Relaxed point defects in KPd2 (Cmcm)

Each is one defect in a periodic cell, named by the atoms that it adds and removes. Nearby atoms may have rearranged, and its site needn't be the most stable one. Unless it was free, the lattice is the bulk crystal's, which may come from another functional.

One interstitial H atom (HK12Pd24), relaxed in r2SCAN with the lattice free:
37
Lattice="6.8638 -5.5789 5.3059 6.863 -5.5979 -5.3254 6.9557 5.6903 -5.305" pbc="T T T"
Pd 13.737 0.105 -8.006
K 9.155 -2.912 -6.692
Pd 11.477 -0.209 -6.667
K 13.853 -2.84 -6.591
Pd 16.044 -5.441 -5.363
Pd 9.179 0.07 -5.347
Pd 13.784 0.116 -5.327
Pd 9.165 -5.291 -4.09
Pd 13.751 -5.264 -4.032
Pd 18.341 -5.234 -4.038
K 6.912 -2.624 -3.982
K 11.425 -2.599 -4.021
Pd 6.887 0.337 -4.017
Pd 11.483 0.365 -4.015
K 9.208 3.034 -4.001
K 16.098 -2.558 -3.913
Pd 11.462 -5.557 -2.706
Pd 16.05 -5.545 -2.704
Pd 4.585 0.002 -2.695
Pd 9.189 0.091 -2.692
Pd 13.793 0.093 -2.69
H 8.356 -4.801 -2.632
Pd 13.753 -5.815 -1.37
K 13.742 -2.854 -1.36
Pd 2.281 -0.282 -1.374
Pd 6.892 -0.207 -1.368
Pd 11.486 -0.157 -1.363
K 11.432 -8.488 -1.315
Pd 9.158 -5.747 -1.334
K 4.6 -2.935 -1.334
K 9.283 -2.766 -1.186
Pd 13.789 0.107 -0.051
Pd 11.455 -5.522 -0.043
Pd 4.596 0.045 -0.044
Pd 9.144 -5.294 1.291
K 6.817 -2.63 1.33
K 11.547 -2.604 1.404
